Relaxed surfaces of La4GeN3 (P21/m)

Miller indices refer to the conventional cell with roughly a = 6.4 Å, b = 3.8 Å, c = 27.3 Å, beta = 84.3°. A slab's termination, or an adsorbate's site, needn't be the most stable one. Unless it was free, the lattice is the bulk crystal's, which may come from another functional.

A (103) slab (8 Ge, 32 La and 24 N atoms), relaxed in RPBE with the first 32 atoms held:
64
Lattice="3.8431 0 0 0 32.3763 0 0 0 26.5128" pbc="T T F"
La 0.961 5.773 11.177
N 2.882 7.429 11.402
La 0.961 9.63 11.376
La 2.882 1.453 11.48
N 2.882 11.274 11.597
La 0.961 13.352 11.64
N 2.882 15.117 11.788
La 0.961 17.058 11.876
N 2.882 18.96 11.964
Ge 2.882 30.624 11.952
La 0.961 20.755 12.122
N 2.882 22.792 12.145
La 0.961 24.502 12.339
N 2.882 26.575 12.299
La 0.961 28.221 12.686
Ge 0.961 31.853 13.171
Ge 2.882 3.981 13.341
La 2.882 7.614 13.827
N 0.961 9.26 14.214
La 2.882 11.333 14.174
N 0.961 13.043 14.368
La 2.882 15.08 14.391
N 0.961 16.875 14.549
Ge 0.961 5.211 14.56
La 2.882 18.777 14.637
N 0.961 20.718 14.725
La 2.882 22.483 14.873
N 0.961 24.561 14.916
La 0.961 2.005 15.033
La 2.882 26.205 15.137
N 0.961 28.406 15.111
La 2.882 30.062 15.336
Ge 2.882 0.934 8.081
La 2.882 4.411 8.06
N 0.961 5.862 8.642
La 2.882 7.92 8.758
N 0.961 9.511 8.98
La 2.882 11.661 8.973
Ge 0.961 2.167 9.191
N 0.961 13.235 9.201
La 2.882 15.394 9.255
N 0.961 17.119 9.413
La 2.882 19.04 9.496
La 0.961 31.234 9.554
N 0.961 21.065 9.658
La 2.882 22.69 9.681
N 0.961 24.98 9.869
La 2.882 26.399 9.856
N 2.882 10.855 16.644
La 0.961 9.436 16.657
La 0.961 13.145 16.832
N 2.882 14.77 16.855
La 2.882 4.601 16.958
La 0.961 16.794 17.016
N 2.882 18.716 17.1
Ge 2.882 1.292 17.322
La 0.961 20.441 17.257
N 2.882 22.6 17.312
La 0.961 24.174 17.54
N 2.882 26.324 17.533
La 0.961 27.915 17.755
N 2.882 29.973 17.871
Ge 0.961 2.525 18.431
La 0.961 31.424 18.452

A (103) slab (8 Ge, 32 La and 24 N atoms), relaxed in RPBE with the first 47 atoms held:
64
Lattice="3.8431 0 0 0 32.3763 0 0 0 26.5128" pbc="T T F"
Ge 2.882 0.934 6.831
La 2.882 4.411 6.81
N 0.961 5.862 7.392
La 2.882 7.92 7.508
N 0.961 9.511 7.73
La 2.882 11.661 7.723
Ge 0.961 2.167 7.941
N 0.961 13.235 7.951
La 2.882 15.394 8.005
N 0.961 17.119 8.163
La 2.882 19.04 8.246
La 0.961 31.234 8.304
N 0.961 21.065 8.408
La 2.882 22.69 8.431
N 0.961 24.98 8.619
La 2.882 26.399 8.606
La 0.961 5.773 9.927
La 0.961 9.63 10.126
La 2.882 1.453 10.23
N 2.882 7.429 10.152
N 2.882 11.274 10.347
La 0.961 13.352 10.39
N 2.882 15.117 10.538
La 0.961 17.058 10.626
N 2.882 18.96 10.714
Ge 2.882 30.624 10.702
La 0.961 20.755 10.872
N 2.882 22.792 10.895
N 2.882 26.575 11.049
La 0.961 24.502 11.089
La 0.961 28.221 11.436
Ge 0.961 31.853 11.921
Ge 2.882 3.981 12.091
La 2.882 7.614 12.577
La 2.882 11.333 12.924
N 0.961 9.26 12.964
N 0.961 13.043 13.118
La 2.882 15.08 13.141
Ge 0.961 5.211 13.31
N 0.961 16.875 13.299
La 2.882 18.777 13.387
N 0.961 20.718 13.475
La 2.882 22.483 13.623
N 0.961 24.561 13.666
La 0.961 2.005 13.783
La 2.882 26.205 13.887
N 0.961 28.406 13.861
La 2.882 30.297 14.087
La 0.961 9.435 15.407
N 2.882 10.853 15.394
La 0.961 13.147 15.582
N 2.882 14.77 15.604
La 2.882 4.572 15.715
La 0.961 16.801 15.767
N 2.882 18.717 15.843
Ge 2.882 1.243 16.016
La 0.961 20.46 16.011
N 2.882 22.585 16.045
N 2.882 26.283 16.247
La 0.961 24.214 16.296
La 0.961 27.989 16.386
N 2.882 29.987 16.635
Ge 0.961 2.459 17.175
La 0.961 31.432 17.244

A (103) slab with N added as an adsorbate (16 Ge, 64 La and 49 N atoms), relaxed in RPBE with the first 94 atoms held:
129
Lattice="7.6863 0 0 0 32.3763 0 0 0 26.5128" pbc="T T F"
Ge 2.882 0.934 6.831
Ge 6.725 0.934 6.831
La 2.882 4.411 6.81
La 6.725 4.411 6.81
N 0.961 5.862 7.392
N 4.804 5.862 7.392
La 2.882 7.92 7.508
La 6.725 7.92 7.508
N 0.961 9.511 7.73
N 4.804 9.511 7.73
La 2.882 11.661 7.723
La 6.725 11.661 7.723
Ge 0.961 2.167 7.941
Ge 4.804 2.167 7.941
N 0.961 13.235 7.951
N 4.804 13.235 7.951
La 2.882 15.394 8.005
La 6.725 15.394 8.005
N 0.961 17.119 8.163
N 4.804 17.119 8.163
La 2.882 19.04 8.246
La 6.725 19.04 8.246
La 0.961 31.234 8.304
La 4.804 31.234 8.304
N 0.961 21.065 8.408
N 4.804 21.065 8.408
La 2.882 22.69 8.431
La 6.725 22.69 8.431
N 0.961 24.98 8.619
N 4.804 24.98 8.619
La 2.882 26.399 8.606
La 6.725 26.399 8.606
La 0.961 5.773 9.927
La 4.804 5.773 9.927
La 0.961 9.63 10.126
La 4.804 9.63 10.126
La 2.882 1.453 10.23
La 6.725 1.453 10.23
N 2.882 7.429 10.152
N 6.725 7.429 10.152
N 2.882 11.274 10.347
N 6.725 11.274 10.347
La 0.961 13.352 10.39
La 4.804 13.352 10.39
N 2.882 15.117 10.538
N 6.725 15.117 10.538
La 0.961 17.058 10.626
La 4.804 17.058 10.626
N 2.882 18.96 10.714
N 6.725 18.96 10.714
Ge 2.882 30.624 10.702
Ge 6.725 30.624 10.702
La 0.961 20.755 10.872
La 4.804 20.755 10.872
N 2.882 22.792 10.895
N 6.725 22.792 10.895
N 2.882 26.575 11.049
N 6.725 26.575 11.049
La 0.961 24.502 11.089
La 4.804 24.502 11.089
La 0.961 28.221 11.436
La 4.804 28.221 11.436
Ge 0.961 31.853 11.921
Ge 4.804 31.853 11.921
Ge 2.882 3.981 12.091
Ge 6.725 3.981 12.091
La 2.882 7.614 12.577
La 6.725 7.614 12.577
La 2.882 11.333 12.924
La 6.725 11.333 12.924
N 0.961 9.26 12.964
N 4.804 9.26 12.964
N 0.961 13.043 13.118
N 4.804 13.043 13.118
La 2.882 15.08 13.141
La 6.725 15.08 13.141
Ge 0.961 5.211 13.31
Ge 4.804 5.211 13.31
N 0.961 16.875 13.299
N 4.804 16.875 13.299
La 2.882 18.777 13.387
La 6.725 18.777 13.387
N 0.961 20.718 13.475
N 4.804 20.718 13.475
La 2.882 22.483 13.623
La 6.725 22.483 13.623
N 0.961 24.561 13.666
N 4.804 24.561 13.666
La 0.961 2.005 13.783
La 4.804 2.005 13.783
La 2.882 26.205 13.887
La 6.725 26.205 13.887
N 0.961 28.406 13.861
N 4.804 28.406 13.861
La 2.881 30.286 14.09
La 6.727 30.286 14.09
La 0.961 9.442 15.404
La 4.804 9.442 15.403
N 2.874 10.855 15.394
N 6.734 10.855 15.394
La 0.961 13.148 15.581
La 4.804 13.153 15.583
N 2.884 14.768 15.6
N 6.724 14.768 15.6
La 0.961 16.806 15.768
La 4.804 16.807 15.77
N 2.888 18.701 15.832
N 6.72 18.701 15.832
Ge 2.883 1.165 15.922
Ge 6.725 1.165 15.922
La 2.864 4.555 15.922
La 6.744 4.555 15.922
La 0.961 20.474 16.014
La 4.804 20.465 16.012
N 2.869 22.553 16.038
N 6.739 22.553 16.038
N 2.903 26.236 16.246
N 6.705 26.236 16.246
La 0.961 24.208 16.298
La 4.804 24.228 16.295
La 0.961 27.984 16.383
La 4.804 27.981 16.394
N 2.857 29.927 16.644
N 6.751 29.927 16.644
N 0.961 4.009 16.959
Ge 4.804 2.261 17.229
La 0.961 31.413 17.232
La 4.804 31.422 17.241
Ge 0.961 2.16 17.51

A (103) slab (16 Ge, 64 La and 48 N atoms), relaxed in RPBE with the first 94 atoms held:
128
Lattice="7.6863 0 0 0 32.3763 0 0 0 26.5128" pbc="T T F"
Ge 2.882 0.934 6.831
Ge 6.725 0.934 6.831
La 2.882 4.411 6.81
La 6.725 4.411 6.81
N 0.961 5.862 7.392
N 4.804 5.862 7.392
La 2.882 7.92 7.508
La 6.725 7.92 7.508
N 0.961 9.511 7.73
N 4.804 9.511 7.73
La 2.882 11.661 7.723
La 6.725 11.661 7.723
Ge 0.961 2.167 7.941
Ge 4.804 2.167 7.941
N 0.961 13.235 7.951
N 4.804 13.235 7.951
La 2.882 15.394 8.005
La 6.725 15.394 8.005
N 0.961 17.119 8.163
N 4.804 17.119 8.163
La 2.882 19.04 8.246
La 6.725 19.04 8.246
La 0.961 31.234 8.304
La 4.804 31.234 8.304
N 0.961 21.065 8.408
N 4.804 21.065 8.408
La 2.882 22.69 8.431
La 6.725 22.69 8.431
N 0.961 24.98 8.619
N 4.804 24.98 8.619
La 2.882 26.399 8.606
La 6.725 26.399 8.606
La 0.961 5.773 9.927
La 4.804 5.773 9.927
La 0.961 9.63 10.126
La 4.804 9.63 10.126
La 2.882 1.453 10.23
La 6.725 1.453 10.23
N 2.882 7.429 10.152
N 6.725 7.429 10.152
N 2.882 11.274 10.347
N 6.725 11.274 10.347
La 0.961 13.352 10.39
La 4.804 13.352 10.39
N 2.882 15.117 10.538
N 6.725 15.117 10.538
La 0.961 17.058 10.626
La 4.804 17.058 10.626
N 2.882 18.96 10.714
N 6.725 18.96 10.714
Ge 2.882 30.624 10.702
Ge 6.725 30.624 10.702
La 0.961 20.755 10.872
La 4.804 20.755 10.872
N 2.882 22.792 10.895
N 6.725 22.792 10.895
N 2.882 26.575 11.049
N 6.725 26.575 11.049
La 0.961 24.502 11.089
La 4.804 24.502 11.089
La 0.961 28.221 11.436
La 4.804 28.221 11.436
Ge 0.961 31.853 11.921
Ge 4.804 31.853 11.921
Ge 2.882 3.981 12.091
Ge 6.725 3.981 12.091
La 2.882 7.614 12.577
La 6.725 7.614 12.577
La 2.882 11.333 12.924
La 6.725 11.333 12.924
N 0.961 9.26 12.964
N 4.804 9.26 12.964
N 0.961 13.043 13.118
N 4.804 13.043 13.118
La 2.882 15.08 13.141
La 6.725 15.08 13.141
Ge 0.961 5.211 13.31
Ge 4.804 5.211 13.31
N 0.961 16.875 13.299
N 4.804 16.875 13.299
La 2.882 18.777 13.387
La 6.725 18.777 13.387
N 0.961 20.718 13.475
N 4.804 20.718 13.475
La 2.882 22.483 13.623
La 6.725 22.483 13.623
N 0.961 24.561 13.666
N 4.804 24.561 13.666
La 0.961 2.005 13.783
La 4.804 2.005 13.783
La 2.882 26.205 13.887
La 6.725 26.205 13.887
N 0.961 28.406 13.861
N 4.804 28.406 13.861
La 2.883 30.297 14.088
La 6.725 30.297 14.088
La 0.961 9.433 15.406
La 4.804 9.433 15.406
N 2.883 10.848 15.393
N 6.725 10.848 15.393
La 0.961 13.148 15.583
La 4.804 13.148 15.582
N 2.881 14.762 15.6
N 6.727 14.762 15.6
La 2.883 4.571 15.712
La 6.725 4.571 15.712
La 0.961 16.806 15.768
La 4.804 16.808 15.769
N 2.886 18.702 15.835
N 6.722 18.702 15.835
Ge 2.882 1.25 16.011
Ge 6.726 1.25 16.011
La 0.961 20.468 16.009
La 4.804 20.466 16.009
N 2.879 22.569 16.041
N 6.729 22.569 16.041
N 2.888 26.274 16.246
N 6.72 26.274 16.246
La 0.961 24.213 16.294
La 4.804 24.216 16.293
La 0.961 27.989 16.382
La 4.804 27.985 16.385
N 2.878 29.987 16.637
N 6.73 29.987 16.637
Ge 0.961 2.459 17.176
Ge 4.804 2.458 17.178
La 0.961 31.43 17.245
La 4.804 31.43 17.241
